Relaxed structures from a DFT study of these cases:
- an O vacancy with 2 N in place of 2 O beside it near the interface of amorphous HfO2 on amorphous InGaZn4O7
- an O vacancy near the interface of amorphous HfO2 on amorphous InGaZn4O7

They can include metastable forms and reference structures, such as a clean host or a free molecule. Learned potentials proposed many of the starting structures, and made any amorphous part.

A periodic cell (Ga11Hf40In11N2O154Zn44, charge +2), relaxed in r2SCAN:
262
Lattice="11 0 0 0 11 0 0 0 26.5684" pbc="T T T"
O 4.418 8.628 0.101
O 2.973 6.472 0.642
O 10.957 7.125 0.564
In 1.453 2.538 0.861
O 6.779 8.967 0.906
O 9.711 9.495 0.896
Zn 0.124 10.808 1.038
Zn 7.334 7.106 1.108
O 6.172 5.547 1.312
O 1.893 10.001 1.266
Zn 5.889 1.803 1.449
Zn 2.862 8.377 1.384
O 1.301 4.499 1.483
O 5.184 10.981 1.513
In 7.982 10.513 1.596
O 10.832 1.573 2.021
Zn 4.402 5.963 1.953
Zn 3.321 0.058 2.105
Zn 10.141 7.904 2.192
O 7.759 1.443 2.31
O 2.599 1.835 2.477
Zn 5.533 9.143 2.475
O 5.337 3.266 2.564
O 8.87 4.11 2.664
Zn 6.898 4.349 2.692
Ga 9.269 2.347 2.776
O 8.393 7.234 2.787
O 4.234 7.798 2.807
Zn 1.436 5.162 3.249
O 3.422 5.421 3.617
O 7.031 9.935 3.581
Zn 0.95 1.804 3.72
In 3.69 3.196 3.749
O 0.064 6.471 3.663
O 10.232 9.133 3.925
O 3.947 10.527 3.967
In 9.011 5.674 4.122
Zn 5.744 0.187 4.38
O 1.678 3.496 4.441
Zn 8.168 8.637 4.446
O 9.907 1.83 4.509
Ga 3.647 7.086 4.502
O 2.161 8.302 4.539
O 7.055 4.829 4.618
Zn 10.084 10.897 4.726
Ga 0.375 7.907 4.782
O 4.986 2.014 5.013
O 1.227 0.254 5.071
Ga 2.696 9.992 5.142
Zn 6.329 3.307 5.459
O 8.226 7.148 5.673
O 5.017 7.347 5.682
Zn 0.969 4.606 5.939
O 9.982 4.893 5.866
Zn 9.495 3.002 6.102
Zn 6.482 6.092 6.079
O 8.857 10.354 6.134
O 2.248 5.99 6.366
O 5.96 10.801 6.388
Ga 1.13 1.276 6.641
O 0.033 7.878 6.58
Zn 4.609 1.252 6.748
O 7.709 2.352 6.743
Zn 5.31 8.941 6.735
O 3.247 9.455 6.85
O 0.376 2.902 6.927
O 5.324 4.452 6.87
Ga 7.637 0.44 6.964
In 9.428 6.499 7.318
O 2.8 1.079 7.395
Zn 3.656 5.197 7.435
Zn 10.128 9.482 7.378
Zn 1.878 7.496 7.616
O 0.13 0.155 7.724
O 7.615 5.422 7.956
O 6.319 8.269 8.315
In 6.553 3.546 8.388
Ga 2.583 10.353 8.427
O 5.17 1.946 8.502
Zn 0.62 3.819 8.705
O 10.701 5.536 8.726
O 7.646 0.196 8.792
O 9.368 8.302 8.781
O 2.58 4.04 8.864
O 3.496 6.786 8.852
O 1.458 8.926 8.899
Zn 3.248 2.24 9.185
Ga 0.182 0.828 9.449
Zn 4.597 8.281 9.397
Zn 5.693 0.409 9.52
O 4.148 10.162 9.525
In 6.696 6.337 9.56
O 1.991 0.642 9.815
O 10.706 2.521 9.808
In 7.665 9.247 9.791
O 5.328 4.753 10.067
O 7.337 3.019 10.365
In 3.278 5.379 10.41
Ga 10.228 5.837 10.446
In 10.91 8.861 10.355
O 10.057 10.787 10.413
Zn 8.116 1.238 10.579
O 6.03 7.857 10.799
O 8.377 6.044 10.877
O 3.941 1.99 11.068
O 6.718 10.875 11.112
O 0.417 7.035 11.215
Zn 5.568 3.185 11.379
O 8.851 8.82 11.534
In 3.3 10.889 11.466
Zn 8.339 4.173 11.617
Zn 10.643 2.5 11.749
O 10.344 4.452 11.692
O 2.203 4.529 12.016
O 1.523 9.757 11.954
O 3.654 6.686 12.133
Zn 2.107 7.951 12.222
Zn 2.591 2.661 12.288
Zn 9.278 10.564 12.282
N 8.96 1.502 12.418
Ga 5.14 7.732 12.447
O 4.426 9.396 12.42
Zn 8.261 7.296 12.54
Zn 6.042 10.537 12.883
O 0.968 1.754 12.969
Zn 0.254 5.566 13.049
N 5.636 3.432 13.275
O 6.485 6.936 13.428
O 4.461 0.692 13.474
O 8.262 4.186 13.598
Zn 2.985 5.322 13.598
Zn 1.006 10.779 13.693
O 1.447 7.056 13.82
O 9.575 6.681 13.875
O 10.158 9.931 13.909
Ga 8.77 2.467 13.996
Zn 6.434 4.988 13.993
O 7.057 9.583 14.249
O 2.886 3.042 14.281
Zn 10.799 8.114 14.37
O 10.895 4.342 14.634
Hf 4.644 2.324 14.787
Zn 4.073 10.211 14.752
O 4.485 8.216 14.859
O 2.181 9.634 14.874
Hf 0.957 2.633 15.017
O 9.813 1.894 15.364
Hf 9.251 5.311 15.412
Hf 8.695 10.197 15.369
O 1.163 0.769 15.54
O 3.059 5.699 15.464
Hf 2.579 7.686 15.549
Hf 6.437 7.823 15.525
O 7.226 5.89 15.611
O 4.758 0.743 16.121
O 5.035 3.804 16.147
O 8.462 8.312 16.081
O 0.636 7.936 16.206
O 7.597 0.669 16.259
O 8.184 3.773 16.252
O 10.23 10.014 16.627
O 1.806 3.288 16.749
Hf 1.322 10.297 16.91
O 5.385 6.646 17.035
O 5.96 9.177 17.007
Hf 3.349 4.639 17.198
O 9.799 6.051 17.189
Hf 8.767 2.097 17.325
O 2.9 8.86 17.256
Hf 6.597 4.774 17.427
Hf 10.108 8.052 17.529
Hf 5.918 0.144 17.639
O 1.987 0.728 18.091
O 10.256 3.539 18.143
Hf 4.51 8.013 18.211
O 10.269 1.047 18.281
O 2.957 6.314 18.277
O 7.305 3.026 18.407
Hf 0.944 2.333 18.532
O 4.898 4.373 18.564
O 0.301 9.451 18.692
O 7.674 0.505 18.783
O 7.678 5.91 18.789
O 8.713 8.748 18.889
O 4.807 9.973 18.943
O 5.168 1.559 19.213
O 2.355 3.867 19.151
Hf 9.554 5.138 19.237
O 0.297 6.917 19.318
Hf 9.439 10.639 19.57
O 5.634 7.484 19.837
Hf 4.219 3.278 20.112
Hf 1.852 5.728 20.085
Hf 7.244 2.071 20.338
Hf 7.676 7.716 20.282
Hf 1.105 8.817 20.404
O 0.698 2.036 20.534
O 8.662 3.719 20.477
Hf 4.399 0.024 20.553
O 2.78 7.601 20.624
O 2.439 10.345 20.584
O 10.989 4.714 20.73
O 9.03 1.188 20.806
O 9.018 6.462 20.957
O 5.916 3.464 21.13
O 10.924 10.397 21.078
O 3.381 1.704 21.205
O 3.563 5.011 21.192
O 8.398 9.567 21.265
O 6.249 0.52 21.358
Hf 10.08 2.775 21.576
Hf 4.714 7.432 21.686
Hf 1.627 0.743 21.882
O 4.743 9.496 21.89
O 6.746 8.024 22.145
O 10.994 8.027 22.069
O 1.421 5.971 22.318
Hf 10.239 5.939 22.499
O 5.778 5.926 22.625
O 7.836 2.539 22.682
Hf 6.647 10.067 22.692
Hf 9.936 9.89 22.871
O 10.858 1.189 22.951
O 1.746 3.249 22.953
Hf 6.56 4.105 22.99
Hf 2.952 4.692 23.14
O 1.65 9.757 23.052
O 10.328 3.977 23.207
O 3.593 7.322 23.372
O 8.296 5.494 23.467
Hf 1.564 7.737 23.483
O 4.639 3.522 23.642
O 8.323 10.906 23.561
O 2.371 1.01 23.832
O 8.878 8.272 23.771
Hf 7.135 7.113 24.094
O 5.754 0.625 24.201
Hf 0.566 2.48 24.506
O 10.973 6.74 24.483
O 6.099 8.919 24.483
Hf 7.757 1.512 24.652
Hf 4.075 1.912 24.849
O 2.463 5.695 24.847
O 10.792 9.704 24.777
Zn 9.158 4.147 24.896
O 7.207 3.592 24.99
O 9.552 2.137 25.104
Hf 1.868 10.44 25.088
O 5.629 6.12 25.239
O 2.155 8.406 25.311
Hf 3.934 7.154 25.467
O 2.429 2.936 25.61
O 0.006 4.118 25.745
Hf 9.865 8.118 25.661
O 3.711 0.061 25.769
O 8.19 7.037 25.915
Hf 5.589 10.196 26.039
O 0.808 0.925 26.055
O 7.316 0.375 26.303
Zn 5.937 4.418 26.267
O 5.17 2.612 26.373
Hf 1.107 5.661 26.411

A periodic cell (Ga11Hf40In11N2O154Zn44, charge +2), relaxed in r2SCAN:
262
Lattice="11 0 0 0 11 0 0 0 26.5684" pbc="T T T"
O 4.378 8.613 0.131
O 10.938 7.102 0.549
O 2.951 6.461 0.658
In 1.453 2.506 0.865
O 6.737 8.949 0.95
O 9.709 9.473 0.894
Zn 7.312 7.1 1.119
Zn 0.148 10.767 1.063
O 6.172 5.528 1.328
Zn 5.906 1.797 1.438
Zn 2.855 8.348 1.443
O 1.287 4.47 1.484
O 1.863 9.951 1.478
O 5.19 10.985 1.489
In 7.977 10.493 1.584
O 10.85 1.55 2.036
Zn 4.413 5.989 1.972
Zn 3.339 0.06 2.097
Zn 10.165 7.899 2.181
O 7.781 1.428 2.299
O 2.627 1.834 2.474
Zn 5.495 9.178 2.547
O 5.385 3.234 2.588
O 8.898 4.098 2.668
Zn 6.921 4.345 2.712
Ga 9.288 2.332 2.778
O 8.419 7.22 2.783
O 4.231 7.78 2.872
Zn 1.476 5.163 3.23
O 3.456 5.401 3.629
O 0.119 6.512 3.633
O 7.073 9.943 3.594
Zn 0.977 1.784 3.721
In 3.724 3.185 3.753
O 4.075 10.521 3.921
O 10.234 9.165 3.957
In 9.057 5.667 4.114
Zn 5.847 0.238 4.416
O 1.7 3.489 4.423
Zn 8.178 8.591 4.39
O 9.918 1.829 4.525
O 7.108 4.824 4.639
Ga 3.655 7.041 4.594
O 2.217 8.34 4.663
Ga 0.417 7.95 4.76
Zn 10.044 10.91 4.772
O 5.027 2.021 5.04
O 1.32 0.292 5.093
Ga 2.804 10.053 5.107
Zn 6.363 3.318 5.502
O 8.26 7.157 5.668
O 5.067 7.381 5.726
Zn 1.036 4.615 5.91
O 10.044 4.918 5.852
Zn 9.546 3.028 6.111
Zn 6.522 6.109 6.092
O 2.379 5.99 6.27
O 8.931 10.407 6.286
O 6.114 10.864 6.424
Ga 1.181 1.324 6.649
O 0.075 7.836 6.557
Zn 5.449 8.998 6.724
Zn 4.674 1.223 6.771
O 7.786 2.412 6.822
O 3.53 9.748 6.79
O 0.421 2.951 6.923
O 5.373 4.496 6.867
Ga 7.728 0.526 7.096
In 9.458 6.5 7.306
O 2.844 1.24 7.449
Zn 10.306 9.482 7.354
Zn 3.717 5.215 7.495
Zn 1.927 7.414 7.545
O 0.162 0.216 7.722
O 7.63 5.528 8.011
In 6.576 3.645 8.431
O 6.42 8.332 8.359
Ga 2.756 10.471 8.384
O 5.248 2.004 8.48
O 1.654 8.983 8.632
Zn 0.63 3.862 8.705
O 10.738 5.584 8.727
O 9.602 8.303 8.826
O 2.579 4.132 8.866
O 3.493 6.805 8.856
O 7.674 0.276 8.982
Zn 3.303 2.35 9.142
Zn 4.599 8.31 9.387
Ga 0.214 0.831 9.46
O 4.262 10.218 9.549
Zn 5.726 0.535 9.625
In 6.668 6.402 9.64
In 7.91 9.253 9.596
O 2.003 0.554 9.828
O 10.733 2.524 9.774
O 5.316 4.795 10.04
In 0.388 8.965 10.236
O 7.395 3.264 10.392
Ga 10.257 6.003 10.428
O 10.189 10.635 10.413
In 3.309 5.398 10.475
Zn 8.07 1.482 10.72
O 5.819 7.835 10.848
O 8.434 6.308 10.886
O 3.873 2.097 10.979
O 0.49 7.148 11.156
O 6.374 0.796 11.446
Zn 5.561 3.098 11.448
In 3.422 10.951 11.474
Zn 8.355 4.414 11.636
O 10.36 4.573 11.635
Zn 10.718 2.634 11.688
O 8.142 9.272 11.677
O 1.708 9.67 11.898
O 2.205 4.499 12.082
O 3.635 6.691 12.232
Zn 9.453 10.674 12.242
Zn 2.054 7.84 12.344
N 9.12 1.611 12.388
Zn 2.588 2.572 12.381
Zn 8.218 7.495 12.557
Ga 5.071 7.797 12.586
O 4.711 9.623 12.576
Zn 6.582 10.291 12.61
O 0.872 1.755 12.974
Zn 0.523 5.337 13.034
N 5.144 3.692 13.267
O 3.604 0.888 13.414
O 6.502 6.965 13.425
O 8.074 4.181 13.536
Zn 3.484 5.002 13.604
Zn 1.122 10.758 13.644
O 10.209 9.891 13.84
Zn 6.33 5.021 13.938
O 9.463 6.718 13.854
O 1.321 6.938 13.87
Ga 8.994 2.644 13.984
O 7.122 9.559 14.317
O 2.673 3.144 14.439
Zn 10.761 8.06 14.38
O 10.581 4.063 14.459
Zn 4.102 10.189 14.518
Hf 4.442 2.32 14.735
O 4.506 8.122 14.743
O 2.21 9.523 14.769
Hf 0.86 2.533 15.094
Hf 9.142 5.35 15.339
O 9.728 1.679 15.366
O 3.083 5.646 15.45
Hf 8.766 10.235 15.36
O 1.207 0.679 15.504
Hf 2.581 7.608 15.481
Hf 6.462 7.824 15.526
O 7.162 5.848 15.608
O 4.817 0.617 15.883
O 8.484 8.308 16.096
O 4.913 3.675 16.179
O 8.17 3.718 16.186
O 0.66 7.904 16.216
O 7.577 0.564 16.337
O 10.277 9.966 16.616
O 1.636 3.284 16.807
Hf 1.346 10.204 16.883
O 5.358 6.614 17.025
O 5.919 9.129 17.005
O 9.781 5.999 17.11
Hf 3.26 4.595 17.193
O 2.921 8.792 17.183
Hf 8.706 2.065 17.301
Hf 6.538 4.727 17.409
Hf 10.113 7.993 17.517
Hf 5.864 0.098 17.571
O 1.914 0.687 18.071
O 10.183 3.49 18.151
Hf 4.478 7.957 18.202
O 10.18 1.002 18.294
O 2.905 6.265 18.291
O 7.223 2.963 18.36
Hf 0.86 2.276 18.564
O 4.837 4.361 18.553
O 7.648 5.836 18.731
O 0.334 9.365 18.677
O 7.565 0.423 18.829
O 8.718 8.691 18.899
O 4.741 9.943 18.909
O 5.093 1.532 19.174
O 2.289 3.82 19.177
Hf 9.524 5.113 19.211
O 0.193 6.792 19.27
Hf 9.356 10.605 19.571
O 5.609 7.448 19.84
Hf 4.169 3.256 20.101
Hf 1.79 5.685 20.087
Hf 7.178 2.026 20.302
Hf 7.639 7.706 20.297
O 8.595 3.672 20.447
Hf 1.074 8.816 20.423
Hf 4.349 0.001 20.518
O 0.606 2.01 20.56
O 2.719 7.569 20.619
O 2.385 10.339 20.571
O 8.947 1.14 20.82
O 10.913 4.675 20.76
O 8.94 6.415 20.959
O 5.868 3.418 21.129
O 10.855 10.372 21.066
O 3.32 1.685 21.174
O 3.523 4.992 21.193
O 8.324 9.534 21.263
O 6.17 0.512 21.371
Hf 9.97 2.744 21.599
Hf 4.667 7.392 21.679
Hf 1.574 0.738 21.871
O 4.689 9.463 21.861
O 10.937 7.987 22.06
O 6.688 7.999 22.163
O 1.376 5.938 22.318
Hf 10.189 5.901 22.487
O 5.734 5.89 22.634
O 7.835 2.529 22.695
Hf 6.568 10.049 22.698
Hf 9.878 9.867 22.865
O 10.818 1.149 22.975
O 1.709 3.229 22.966
Hf 6.52 4.072 22.983
O 1.602 9.721 23.006
Hf 2.919 4.67 23.144
O 10.282 3.943 23.226
O 3.549 7.291 23.366
O 8.252 5.471 23.474
Hf 1.515 7.702 23.474
O 8.264 10.882 23.549
O 4.601 3.492 23.642
O 2.368 0.983 23.797
O 8.828 8.254 23.775
Hf 7.088 7.088 24.099
O 5.708 0.601 24.216
Hf 0.52 2.467 24.512
O 10.935 6.715 24.478
O 6.033 8.891 24.494
Hf 7.731 1.487 24.658
O 10.759 9.674 24.754
Hf 4.045 1.887 24.857
Zn 9.114 4.127 24.908
O 2.433 5.679 24.855
O 7.162 3.566 24.99
Hf 1.827 10.426 25.017
O 9.516 2.107 25.128
O 5.586 6.107 25.257
O 2.13 8.409 25.292
Hf 3.895 7.153 25.474
O 2.388 2.909 25.602
Hf 9.835 8.091 25.651
O 3.652 0.032 25.78
O 10.966 4.099 25.754
O 8.153 7.027 25.922
O 0.798 0.877 26.058
Hf 5.544 10.175 26.057
O 7.294 0.338 26.296
Zn 5.904 4.406 26.276
O 5.129 2.599 26.383
Hf 1.082 5.63 26.417

A periodic cell (Ga11Hf40In11N2O154Zn44, charge +3, net moment 1 μB), relaxed in r2SCAN:
262
Lattice="11 0 0 0 11 0 0 0 26.5684" pbc="T T T"
O 4.409 8.675 0.063
O 2.979 6.497 0.614
O 10.959 7.17 0.589
In 1.43 2.597 0.875
O 6.762 8.993 0.892
O 9.688 9.523 0.921
Zn 0.075 10.858 1.024
Zn 7.326 7.14 1.128
O 1.883 10.051 1.095
O 6.155 5.589 1.335
Zn 2.852 8.418 1.349
O 5.203 0.025 1.502
Zn 5.9 1.839 1.471
O 1.31 4.554 1.487
In 7.955 10.524 1.629
Zn 4.364 5.96 1.948
Zn 3.312 0.101 2.006
O 10.802 1.608 2.014
Zn 10.115 7.916 2.218
O 7.725 1.46 2.338
O 2.58 1.852 2.458
O 5.288 3.308 2.539
Zn 5.514 9.15 2.465
O 8.833 4.126 2.662
Zn 6.863 4.372 2.711
Ga 9.239 2.368 2.791
O 8.366 7.251 2.806
O 4.2 7.814 2.767
Zn 1.409 5.166 3.275
O 3.398 5.427 3.619
O 7.002 9.929 3.576
Zn 0.929 1.806 3.704
O 0.025 6.448 3.673
In 3.66 3.202 3.76
O 10.242 9.12 3.913
O 3.905 10.521 3.861
In 8.971 5.68 4.133
Zn 5.688 0.19 4.331
O 1.648 3.488 4.441
O 9.883 1.819 4.509
Ga 3.647 7.104 4.466
O 2.14 8.28 4.512
Zn 8.144 8.661 4.503
O 7.015 4.805 4.632
Zn 10.084 10.886 4.694
Ga 0.36 7.88 4.783
O 1.206 0.247 5.028
O 4.952 2.005 4.999
Ga 2.679 9.99 5.064
Zn 6.303 3.282 5.483
O 8.174 7.125 5.688
O 5.002 7.325 5.656
O 9.927 4.859 5.862
Zn 0.908 4.575 5.952
O 8.812 10.278 6.045
Zn 9.457 2.973 6.112
Zn 6.441 6.061 6.101
O 5.918 10.773 6.32
O 2.183 5.921 6.431
Ga 1.1 1.269 6.601
O 10.976 7.827 6.564
Zn 4.595 1.222 6.744
O 7.677 2.3 6.737
Zn 5.297 8.914 6.719
O 3.29 9.484 6.745
Ga 7.599 0.38 6.873
O 0.341 2.882 6.943
O 5.293 4.411 6.896
O 2.771 1.067 7.339
In 9.383 6.454 7.321
Zn 10.096 9.447 7.326
Zn 3.613 5.136 7.461
O 0.035 0.163 7.65
Zn 1.755 7.369 7.682
O 7.59 5.367 7.986
O 6.293 8.186 8.302
Ga 2.581 10.312 8.293
In 6.529 3.499 8.414
O 5.145 1.889 8.529
O 7.597 0.076 8.68
Zn 0.608 3.777 8.732
O 10.709 5.51 8.699
O 9.345 8.29 8.752
O 1.407 8.938 8.79
O 2.569 3.97 8.934
O 3.457 6.716 8.882
Zn 3.251 2.184 9.221
Ga 0.154 0.804 9.377
Zn 4.578 8.199 9.372
O 4.152 10.1 9.411
Zn 5.717 0.367 9.561
In 6.675 6.285 9.601
O 1.96 0.611 9.71
O 10.632 2.472 9.811
In 7.632 9.175 9.768
O 5.359 4.652 10.086
Zn 8.321 1.151 10.266
In 10.864 8.864 10.303
O 7.4 2.868 10.372
Ga 10.246 5.802 10.43
O 9.962 10.861 10.391
In 3.318 5.331 10.454
O 5.981 7.83 10.823
O 8.394 5.992 10.854
O 3.964 1.758 11.147
O 0.414 7.027 11.127
O 6.893 10.903 11.086
In 3.189 10.706 11.249
Zn 5.598 3.051 11.389
O 8.872 8.787 11.493
Zn 8.358 4.103 11.576
O 10.387 4.39 11.647
O 1.423 9.651 11.738
Zn 10.642 2.42 11.777
O 2.328 4.411 12.06
O 3.628 6.737 12.147
Zn 1.955 7.855 12.249
Zn 9.169 10.522 12.318
Zn 2.668 2.541 12.368
O 4.546 9.562 12.361
Zn 8.287 7.255 12.492
Ga 5.107 7.79 12.538
N 9.069 1.472 12.738
Zn 6.272 10.627 12.879
O 0.99 1.627 12.972
Zn 0.235 5.361 13.082
N 5.509 3.518 13.259
O 6.552 6.97 13.414
O 8.156 4.167 13.487
Zn 3.02 5.316 13.598
Zn 1.007 10.662 13.588
O 9.587 6.587 13.841
O 1.352 6.814 13.805
O 4.987 0.658 13.904
Zn 6.404 5.052 13.914
O 10.207 9.859 13.892
O 7.232 9.563 14.238
Ga 8.943 2.635 14.286
O 2.895 2.867 14.349
O 2.276 9.307 14.257
Zn 4.076 10.041 14.346
Zn 10.774 8.032 14.361
O 10.694 3.966 14.54
O 4.58 8.105 14.686
Hf 4.693 2.347 14.948
Hf 0.993 2.388 15.079
Hf 9.205 5.278 15.35
Hf 2.565 7.701 15.429
Hf 8.823 10.253 15.404
O 1.434 0.499 15.496
O 9.96 1.565 15.5
O 3.044 5.71 15.462
Hf 6.534 7.865 15.5
O 7.25 5.844 15.636
O 8.289 3.505 15.957
O 8.524 8.321 16.103
O 5.051 3.998 16.152
O 0.666 7.941 16.173
O 7.612 0.625 16.312
O 4.732 1.183 16.556
O 10.284 9.979 16.745
O 1.764 3.265 16.753
O 5.883 9.263 16.904
O 5.456 6.751 17.049
O 9.748 5.99 17.1
O 2.941 8.979 17.052
Hf 1.335 10.329 17.123
Hf 3.304 4.69 17.201
Hf 8.807 2.038 17.374
Hf 6.534 4.855 17.45
Hf 10.152 7.986 17.551
Hf 5.955 0.202 17.651
O 1.99 0.788 18.219
O 10.227 3.524 18.163
Hf 4.52 8.114 18.15
O 7.378 3.168 18.341
O 2.944 6.4 18.251
O 10.33 1.017 18.352
Hf 0.929 2.406 18.6
O 4.877 4.478 18.576
O 7.717 0.623 18.815
O 7.691 6.014 18.803
O 0.418 9.32 18.803
O 8.756 8.776 18.898
O 4.807 10.046 18.965
O 2.343 3.943 19.15
Hf 9.551 5.161 19.229
O 0.152 6.703 19.155
O 5.264 1.664 19.323
Hf 9.426 10.659 19.646
O 5.603 7.554 19.808
Hf 4.235 3.36 20.135
Hf 1.801 5.787 20.071
Hf 7.675 7.717 20.241
Hf 7.246 2.154 20.35
O 8.643 3.769 20.515
Hf 4.463 0.124 20.592
O 0.691 2.128 20.594
O 2.736 7.646 20.642
Hf 1.198 8.997 20.588
O 2.49 10.489 20.686
O 9.014 1.243 20.848
O 10.963 4.737 20.775
O 9 6.486 20.987
O 5.93 3.566 21.148
O 10.921 10.52 21.124
O 3.418 1.811 21.238
O 3.536 5.061 21.204
O 8.408 9.614 21.281
O 6.298 0.588 21.415
Hf 10.046 2.829 21.627
Hf 4.724 7.482 21.678
O 4.793 9.547 21.88
Hf 1.65 0.901 21.952
O 6.767 8.035 22.12
O 10.987 8.057 22.078
O 1.402 5.994 22.325
Hf 10.228 5.976 22.508
O 5.764 5.98 22.638
O 7.841 2.613 22.731
Hf 6.719 10.067 22.664
Hf 9.994 9.945 22.935
O 10.86 1.245 23.024
O 1.749 3.212 22.957
Hf 6.538 4.164 23.014
Hf 2.92 4.703 23.132
O 1.566 9.775 23.051
O 10.335 4.026 23.256
O 3.595 7.405 23.366
O 8.28 5.511 23.516
Hf 1.556 7.746 23.513
O 8.351 10.956 23.579
O 4.624 3.573 23.659
O 8.883 8.329 23.792
O 2.43 0.996 23.873
Hf 7.142 7.166 24.105
O 5.751 0.709 24.248
O 10.96 6.778 24.509
O 6.131 8.978 24.464
Hf 0.543 2.543 24.555
Hf 7.741 1.532 24.669
O 2.443 5.75 24.812
Hf 4.07 1.946 24.853
Zn 9.136 4.199 24.921
O 10.788 9.762 24.851
O 7.178 3.616 25.04
O 9.52 2.227 25.159
O 5.641 6.162 25.24
Hf 1.874 10.468 25.172
O 2.142 8.429 25.325
Hf 3.939 7.189 25.45
O 2.432 2.99 25.621
Hf 9.852 8.158 25.7
O 3.723 0.136 25.831
O 10.994 4.171 25.779
O 8.186 7.063 25.928
Hf 5.603 10.238 26.042
O 0.788 0.993 26.057
O 7.339 0.398 26.316
Zn 5.948 4.498 26.296
O 5.21 2.688 26.397
Hf 1.108 5.719 26.418
